Relaxed structures: R3m Sb2TeSe2(0001) on Pnma BaCl2(001)

8 cells of Sb2TeSe2(0001) on 3 of BaCl2(001), with [1-210] along [100]; the film is strained by −0.9% and −4.9% in the plane and +3.6% along its normal. The learned potential PET-MAD placed the film on the substrate, for up to three pairs of terminations. DFT then relaxed up to 6 Å on each side of the interface, with the rest of the substrate held and the rest of the film rigid, and the same atoms of each slab alone.

The interface (24 Ba, 48 Cl, 48 Sb, 48 Se and 24 Te atoms), relaxed in r2SCAN+rVV10:
192
Lattice="0 7.8231 0 -14.1229 0 0 0 0 61.44" pbc="T T F"
Cl -10.596 7.705 6.74
Cl -5.889 7.705 6.74
Cl -1.181 7.705 6.74
Ba -12.951 5.918 7.419
Ba -8.244 5.918 7.419
Ba -3.536 5.918 7.419
Cl -12.953 2.825 7.48
Cl -8.245 2.825 7.48
Cl -3.538 2.825 7.48
Cl -10.595 4.966 9.048
Cl -5.888 4.966 9.048
Cl -1.18 4.966 9.048
Ba -10.606 1.917 9.332
Ba -5.898 1.917 9.332
Ba -1.19 1.917 9.332
Cl -12.951 7.586 9.994
Cl -8.244 7.586 9.994
Cl -3.536 7.586 9.994
Cl -12.944 3.673 11.429
Cl -8.236 3.673 11.429
Cl -3.529 3.673 11.429
Ba -10.592 5.859 11.941
Ba -5.885 5.859 11.941
Ba -1.177 5.859 11.941
Cl -10.592 1.125 12.409
Cl -5.885 1.125 12.409
Cl -1.177 1.125 12.409
Cl -12.946 6.699 13.712
Cl -8.238 6.699 13.712
Cl -3.531 6.699 13.712
Ba -12.946 1.964 14.18
Ba -8.238 1.964 14.18
Ba -3.531 1.964 14.18
Cl -10.592 4.143 14.675
Cl -5.885 4.143 14.675
Cl -1.177 4.143 14.675
Cl -10.592 0.231 16.157
Cl -5.885 0.231 16.157
Cl -1.177 0.231 16.157
Ba -12.946 5.876 16.652
Ba -8.238 5.876 16.652
Ba -3.531 5.876 16.652
Cl -12.946 2.787 17.12
Cl -8.238 2.787 17.12
Cl -3.531 2.787 17.12
Cl -10.592 5.036 18.424
Cl -5.885 5.036 18.424
Cl -1.177 5.036 18.424
Ba -10.592 1.947 18.891
Ba -5.885 1.947 18.891
Ba -1.177 1.947 18.891
Cl -12.926 7.58 19.406
Cl -8.257 7.58 19.405
Cl -3.53 7.596 19.416
Cl -3.53 3.637 20.769
Cl -12.939 3.667 20.828
Cl -8.243 3.666 20.831
Ba -10.59 5.87 21.445
Ba -5.911 5.814 21.454
Ba -1.148 5.814 21.454
Cl -5.948 1.024 21.783
Cl -1.111 1.024 21.782
Cl -10.588 1.072 21.821
Ba -3.529 1.912 23.325
Cl -3.53 6.672 23.276
Cl -12.941 6.718 23.402
Cl -8.24 6.716 23.4
Ba -12.935 2.008 23.47
Ba -8.245 2.004 23.477
Cl -5.817 3.818 23.91
Cl -1.24 3.821 23.907
Cl -10.589 3.944 23.886
Te -14.088 0.66 26.94
Te -7.016 0.674 26.94
Te -10.573 6.513 26.92
Te -10.564 2.595 27.023
Te -3.49 2.646 26.987
Te -14.062 4.61 26.98
Te -7.079 4.595 26.986
Te -3.5 6.516 26.96
Sb -8.288 6.534 28.75
Sb -11.76 0.637 28.781
Sb -4.689 0.662 28.774
Sb -8.227 2.623 28.829
Sb -1.141 2.631 28.757
Sb -11.796 4.598 28.804
Sb -4.757 4.61 28.809
Sb -1.216 6.523 28.814
Se -9.492 0.676 30.713
Se -2.416 0.674 30.677
Se -12.99 2.618 30.677
Se -5.932 2.622 30.689
Se -9.431 4.586 30.676
Se -2.397 4.59 30.651
Se -13.008 6.518 30.71
Se -5.931 6.537 30.673
Sb -7.186 0.669 32.565
Sb -0.125 0.669 32.565
Sb -10.717 2.624 32.565
Sb -3.655 2.624 32.565
Sb -7.186 4.58 32.565
Sb -0.125 4.58 32.565
Sb -10.717 6.536 32.565
Sb -3.655 6.536 32.565
Se -11.902 0.669 34.132
Se -4.84 0.669 34.132
Se -8.371 2.625 34.132
Se -1.31 2.625 34.132
Se -11.902 4.58 34.132
Se -4.84 4.58 34.132
Se -8.371 6.536 34.132
Se -1.31 6.536 34.132
Te -9.464 0.669 37.244
Te -2.403 0.669 37.244
Te -12.995 2.625 37.244
Te -5.934 2.625 37.244
Te -9.464 4.581 37.244
Te -2.403 4.581 37.244
Te -12.995 6.537 37.244
Te -5.934 6.537 37.244
Sb -7.138 0.669 39.067
Sb -0.077 0.669 39.067
Sb -10.669 2.624 39.067
Sb -3.607 2.624 39.067
Sb -7.138 4.58 39.067
Sb -0.077 4.58 39.067
Sb -10.669 6.536 39.067
Sb -3.607 6.536 39.067
Se -11.865 0.668 40.98
Se -4.803 0.668 40.98
Se -8.334 2.624 40.98
Se -1.272 2.624 40.98
Se -11.865 4.58 40.98
Se -4.803 4.58 40.98
Se -8.334 6.536 40.98
Se -1.272 6.536 40.98
Sb -9.54 0.669 42.846
Sb -2.479 0.669 42.846
Sb -13.071 2.624 42.846
Sb -6.009 2.624 42.846
Sb -9.54 4.58 42.846
Sb -2.479 4.58 42.846
Sb -13.071 6.536 42.846
Sb -6.009 6.536 42.846
Se -7.194 0.669 44.413
Se -0.133 0.669 44.413
Se -10.725 2.625 44.413
Se -3.664 2.625 44.413
Se -7.194 4.58 44.413
Se -0.133 4.58 44.413
Se -10.725 6.536 44.413
Se -3.664 6.536 44.413
Te -11.818 0.669 47.525
Te -4.757 0.669 47.525
Te -8.287 2.625 47.525
Te -1.226 2.625 47.525
Te -11.818 4.581 47.525
Te -4.757 4.581 47.525
Te -8.287 6.537 47.525
Te -1.226 6.537 47.525
Sb -9.492 0.669 49.348
Sb -2.43 0.669 49.348
Sb -13.023 2.624 49.348
Sb -5.961 2.624 49.348
Sb -9.492 4.58 49.348
Sb -2.43 4.58 49.348
Sb -13.023 6.536 49.348
Sb -5.961 6.536 49.348
Se -7.176 0.67 51.258
Se -0.114 0.67 51.258
Se -10.707 2.625 51.258
Se -3.645 2.625 51.258
Se -7.176 4.581 51.258
Se -0.114 4.581 51.258
Se -10.707 6.537 51.258
Se -3.645 6.537 51.258
Sb -11.939 0.669 53.143
Sb -4.878 0.669 53.143
Sb -8.408 2.625 53.143
Sb -1.347 2.625 53.143
Sb -11.939 4.58 53.143
Sb -4.878 4.58 53.143
Sb -8.408 6.536 53.143
Sb -1.347 6.536 53.143
Se -9.596 0.669 54.701
Se -2.534 0.669 54.701
Se -13.127 2.625 54.701
Se -6.065 2.625 54.701
Se -9.596 4.581 54.701
Se -2.534 4.581 54.701
Se -13.127 6.537 54.701
Se -6.065 6.537 54.701

The strained slab of R3m Sb2TeSe2(0001) alone (48 Sb, 48 Se and 24 Te atoms), relaxed in r2SCAN+rVV10:
120
Lattice="0 7.8231 0 -14.1229 0 0 0 0 40.96" pbc="T T F"
Te -14.085 0.67 6.62
Te -7.024 0.67 6.62
Te -10.555 2.626 6.62
Te -3.493 2.626 6.62
Te -14.085 4.581 6.62
Te -7.024 4.581 6.62
Te -10.555 6.537 6.62
Te -3.493 6.537 6.62
Sb -11.772 0.67 8.437
Sb -4.711 0.67 8.437
Sb -8.241 2.626 8.437
Sb -1.18 2.626 8.437
Sb -11.772 4.582 8.437
Sb -4.711 4.582 8.437
Sb -8.241 6.537 8.437
Sb -1.18 6.537 8.437
Se -9.454 0.67 10.33
Se -2.393 0.67 10.33
Se -12.985 2.626 10.33
Se -5.923 2.626 10.33
Se -9.454 4.581 10.33
Se -2.393 4.581 10.33
Se -12.985 6.537 10.33
Se -5.923 6.537 10.33
Sb -7.171 0.669 12.212
Sb -0.11 0.669 12.212
Sb -10.702 2.625 12.212
Sb -3.64 2.625 12.212
Sb -7.171 4.581 12.212
Sb -0.11 4.581 12.212
Sb -10.702 6.537 12.212
Sb -3.64 6.537 12.212
Se -11.887 0.669 13.779
Se -4.825 0.669 13.779
Se -8.356 2.625 13.779
Se -1.295 2.625 13.779
Se -11.887 4.581 13.779
Se -4.825 4.581 13.779
Se -8.356 6.537 13.779
Se -1.295 6.537 13.779
Te -9.449 0.67 16.891
Te -2.388 0.67 16.891
Te -12.98 2.626 16.891
Te -5.919 2.626 16.891
Te -9.449 4.582 16.891
Te -2.388 4.582 16.891
Te -12.98 6.537 16.891
Te -5.919 6.537 16.891
Sb -7.123 0.669 18.714
Sb -0.062 0.669 18.714
Sb -10.654 2.625 18.714
Sb -3.592 2.625 18.714
Sb -7.123 4.581 18.714
Sb -0.062 4.581 18.714
Sb -10.654 6.537 18.714
Sb -3.592 6.537 18.714
Se -11.85 0.669 20.627
Se -4.788 0.669 20.627
Se -8.319 2.625 20.627
Se -1.257 2.625 20.627
Se -11.85 4.58 20.627
Se -4.788 4.58 20.627
Se -8.319 6.536 20.627
Se -1.257 6.536 20.627
Sb -9.525 0.669 22.494
Sb -2.463 0.669 22.494
Sb -13.056 2.625 22.494
Sb -5.994 2.625 22.494
Sb -9.525 4.581 22.494
Sb -2.463 4.581 22.494
Sb -13.056 6.537 22.494
Sb -5.994 6.537 22.494
Se -7.179 0.669 24.061
Se -0.118 0.669 24.061
Se -10.71 2.625 24.061
Se -3.648 2.625 24.061
Se -7.179 4.581 24.061
Se -0.118 4.581 24.061
Se -10.71 6.537 24.061
Se -3.648 6.537 24.061
Te -11.803 0.67 27.172
Te -4.742 0.67 27.172
Te -8.272 2.626 27.172
Te -1.211 2.626 27.172
Te -11.803 4.582 27.172
Te -4.742 4.582 27.172
Te -8.272 6.537 27.172
Te -1.211 6.537 27.172
Sb -9.477 0.669 28.995
Sb -2.415 0.669 28.995
Sb -13.008 2.625 28.995
Sb -5.946 2.625 28.995
Sb -9.477 4.581 28.995
Sb -2.415 4.581 28.995
Sb -13.008 6.537 28.995
Sb -5.946 6.537 28.995
Se -7.161 0.67 30.906
Se -0.099 0.67 30.906
Se -10.691 2.626 30.906
Se -3.63 2.626 30.906
Se -7.161 4.582 30.906
Se -0.099 4.582 30.906
Se -10.691 6.538 30.906
Se -3.63 6.538 30.906
Sb -11.924 0.67 32.79
Sb -4.862 0.67 32.79
Sb -8.393 2.625 32.79
Sb -1.332 2.625 32.79
Sb -11.924 4.581 32.79
Sb -4.862 4.581 32.79
Sb -8.393 6.537 32.79
Sb -1.332 6.537 32.79
Se -9.581 0.67 34.348
Se -2.519 0.67 34.348
Se -13.112 2.626 34.348
Se -6.05 2.626 34.348
Se -9.581 4.582 34.348
Se -2.519 4.582 34.348
Se -13.112 6.537 34.348
Se -6.05 6.537 34.348
